Relaxed structures: In0.9375Ga0.0625As/InAs0.5P0.5 on GaSb(110)

Each layer is strained to the substrate's lattice, and an alloy is one quasirandom cell.

A superlattice of the two layers (As48Ga2In62P16), relaxed in r2SCAN:
128
Lattice="8.6394 0 0 0 12.218 0 0 0 33.7455" pbc="T T T"
As 6.472 4.599 1.042
In 4.321 6.143 1.007
As 2.167 10.693 1.039
In 4.323 0.006 1.079
As 2.17 4.591 1.076
In 0.001 6.11 1.056
As 6.473 10.69 1.089
In 8.637 12.212 1.078
As 4.323 1.532 3.228
As 8.637 1.533 3.222
In 2.163 3.072 3.239
In 6.477 3.061 3.188
As 0.002 7.65 3.195
As 4.319 7.648 3.176
In 2.162 9.168 3.185
In 6.478 9.161 3.244
As 6.481 4.604 5.325
In 4.341 6.15 5.344
As 2.159 10.703 5.323
As 2.159 4.646 5.366
In 8.618 6.152 5.359
In 4.34 12.191 5.362
In 8.62 12.194 5.358
As 6.481 10.62 5.461
As 0.001 1.548 7.467
As 4.319 1.547 7.471
In 2.161 3.07 7.475
In 6.479 3.062 7.46
As 4.421 7.746 7.462
As 8.538 7.748 7.473
In 2.16 9.17 7.462
Ga 6.479 9.178 7.489
As 6.479 10.623 9.521
As 2.16 4.636 9.591
As 6.479 4.602 9.593
In 4.339 6.148 9.574
In 8.62 6.146 9.581
As 2.161 10.709 9.594
In 4.34 12.197 9.586
In 8.62 12.196 9.578
As 4.328 1.523 11.732
As 8.63 1.525 11.72
In 2.16 3.069 11.73
In 6.479 3.057 11.726
As 0 7.655 11.737
As 4.319 7.654 11.734
In 2.16 9.169 11.727
In 6.479 9.166 11.745
As 2.158 4.634 13.872
As 6.48 4.601 13.86
In 4.341 6.147 13.894
In 8.616 6.153 13.897
As 2.158 10.713 13.855
In 4.34 12.199 13.879
In 8.618 12.202 13.864
As 6.48 10.628 13.966
As 4.324 1.534 16.004
As 8.634 1.534 15.987
In 2.16 3.061 15.985
In 6.478 3.063 15.993
As 4.427 7.757 15.999
As 8.529 7.758 16.007
In 2.16 9.171 15.984
Ga 6.475 9.209 16.019
P 6.47 10.595 17.989
As 2.167 4.649 18.085
As 6.472 4.61 18.127
In 4.341 6.178 18.127
In 8.619 6.163 18.127
As 2.167 10.688 18.128
In 8.57 12.12 18.058
In 4.387 12.155 18.102
In 2.21 2.97 20.137
In 6.478 9.136 20.136
P 4.342 1.486 20.161
As 8.619 1.495 20.163
In 6.431 3.014 20.227
P 4.335 7.671 20.211
P 8.624 7.671 20.195
In 2.16 9.089 20.227
As 2.175 4.598 22.22
P 6.462 4.604 22.245
In 8.59 6.076 22.208
P 2.176 10.67 22.248
P 6.466 10.67 22.211
In 0.001 12.093 22.243
In 4.321 12.14 22.202
In 4.367 6.124 22.264
As 4.335 1.504 24.321
As 8.623 1.503 24.322
In 2.16 3.024 24.333
In 6.478 3.071 24.3
P 4.336 7.661 24.331
As 8.628 7.662 24.322
In 2.21 9.134 24.301
In 6.434 9.179 24.317
As 2.176 4.606 26.444
As 6.465 4.607 26.449
In 4.323 6.175 26.432
As 2.172 10.673 26.445
P 6.464 10.662 26.427
In 8.586 12.14 26.432
In -0.001 6.129 26.473
In 4.37 12.183 26.469
P 4.338 1.496 28.53
As 8.625 1.503 28.54
In 2.212 2.971 28.52
P 4.334 7.668 28.527
P 8.624 7.666 28.527
In 6.478 9.137 28.508
In 6.43 3.021 28.565
In 2.16 9.09 28.56
In 8.591 6.079 30.546
As 2.174 4.612 30.586
P 6.462 4.61 30.584
In 4.365 6.13 30.589
P 2.176 10.665 30.59
P 6.465 10.663 30.585
In 0 12.087 30.614
In 4.321 12.134 30.56
In 6.478 3.071 32.639
In 2.209 9.135 32.649
As 4.33 1.517 32.664
As 8.629 1.518 32.679
In 2.161 3.033 32.694
P 4.328 7.651 32.667
As 8.635 7.656 32.665
In 6.434 9.15 32.669
